Relaxed crystal structures

Rh2MnGe (Fm-3m), relaxed in r2SCAN+rVV10:
{"group": "Fm-3m", "cell": {"a": 6.016}, "sites": [["Mn", "4a", 0, 0, 0], ["Ge", "4b", 0.5, 0.5, 0.5], ["Rh", "8c", 0.25, 0.25, 0.25]]}

Mn4Rh3Te4 (P-43m), relaxed in r2SCAN+rVV10:
{"group": "P-43m", "cell": {"a": 6.051}, "sites": [["Mn", "4e", 0.2399, 0.2399, 0.2399], ["Te", "4e", 0.7562, 0.7562, 0.7562], ["Rh", "3c", 0, 0.5, 0.5]]}

Mn5Rh4Te4 (P-43m), relaxed in r2SCAN+rVV10:
{"group": "P-43m", "cell": {"a": 6.188}, "sites": [["Mn", "4e", 0.2444, 0.2444, 0.2444], ["Mn", "1b", 0.5, 0.5, 0.5], ["Te", "4e", 0.755, 0.755, 0.755], ["Rh", "3c", 0, 0.5, 0.5], ["Rh", "1a", 0, 0, 0]]}

Mn3Rh3S8 (R-3m), relaxed in r2SCAN+rVV10:
{"group": "R-3m", "cell": {"a": 7.127, "c": 17.038}, "sites": [["Mn", "6c", 0, 0, 0.1222], ["Mn", "3b", 0, 0, 0.5], ["Rh", "9e", 0.5, 0, 0], ["S", "6c", 0, 0, 0.2626], ["S", "18h", 0.1804, -0.1804, 0.0773]]}

MnRh2S4 (Fd-3m), relaxed in r2SCAN+rVV10:
{"group": "Fd-3m", "origin": 2, "cell": {"a": 9.971}, "sites": [["Mn", "8a", 0.125, 0.125, 0.125], ["Rh", "16d", 0.5, 0.5, 0.5], ["S", "32e", 0.2627, 0.2627, 0.2627]]}

Mn2RhS4 (Imma), relaxed in r2SCAN+rVV10:
{"group": "Imma", "cell": {"a": 7.136, "b": 6.935, "c": 10.231}, "sites": [["Mn", "4e", 0, 0.25, 0.3845], ["Mn", "4a", 0, 0, 0], ["Rh", "4d", 0.25, 0.25, 0.75], ["S", "8h", 0, -0.0214, 0.2456], ["S", "8i", 0.2307, 0.25, -0.0187]]}

MnRh3S6 (P21), relaxed in r2SCAN+rVV10:
{"group": "P2_1", "cell": {"a": 6.047, "b": 8.539, "c": 6.179, "beta": 90.34}, "sites": [["Mn", "2a", 0.0018, 0.106, 0.0377], ["Rh", "2a", 0.4976, 0.101, 0.5382], ["Rh", "2a", 0.4954, 0.893, 0.9695], ["Rh", "2a", 0.0006, 0.893, 0.4641], ["S", "2a", 0.1428, 0.1517, 0.4012], ["S", "2a", 0.3637, 0.1534, 0.8939], ["S", "2a", 0.3566, 0.8452, 0.6067], ["S", "2a", 0.1409, 0.8462, 0.1071], ["S", "2a", 0.6944, -0.0008, 0.2544], ["S", "2a", 0.7947, -0.0031, 0.7485]]}

Mn2RhSe4 (Imma), relaxed in r2SCAN+rVV10:
{"group": "Imma", "cell": {"a": 7.294, "b": 7.493, "c": 10.79}, "sites": [["Mn", "4c", 0.25, 0.25, 0.25], ["Mn", "4e", 0, 0.25, 0.6336], ["Rh", "4a", 0, 0, 0], ["Se", "8h", 0, 0.0168, 0.2304], ["Se", "8i", 0.2286, 0.25, 0.0063]]}
